Relaxed crystal structures

La5ScIn6 (Immm), relaxed in r2SCAN:
{"group": "Immm", "cell": {"a": 5.515, "b": 7.718, "c": 16.55}, "sites": [["La", "2a", 0, 0, 0], ["La", "4i", 0, 0, 0.3177], ["La", "4j", 0.5, 0, 0.1606], ["Sc", "2d", 0.5, 0, 0.5], ["In", "4h", 0, 0.2127, 0.5], ["In", "8l", 0, 0.2723, 0.1554]]}

ScAl2 (Fd-3m), relaxed in PBEsol:
{"group": "Fd-3m", "origin": 2, "cell": {"a": 7.527}, "sites": [["Sc", "8a", 0.125, 0.125, 0.125], ["Al", "16d", 0.5, 0.5, 0.5]]}

La3ScAl8 (R3m), relaxed in r2SCAN:
{"group": "R3m", "cell": {"a": 5.652, "c": 27.808}, "sites": [["La", "3a", 0, 0, 0], ["La", "3a", 0, 0, 0.125], ["La", "3a", 0, 0, 0.4996], ["Sc", "3a", 0, 0, 0.6246], ["Al", "3a", 0, 0, 0.3117], ["Al", "3a", 0, 0, 0.813], ["Al", "9b", 0.1659, 0.8341, 0.898], ["Al", "9b", 0.1678, 0.8322, 0.393]]}
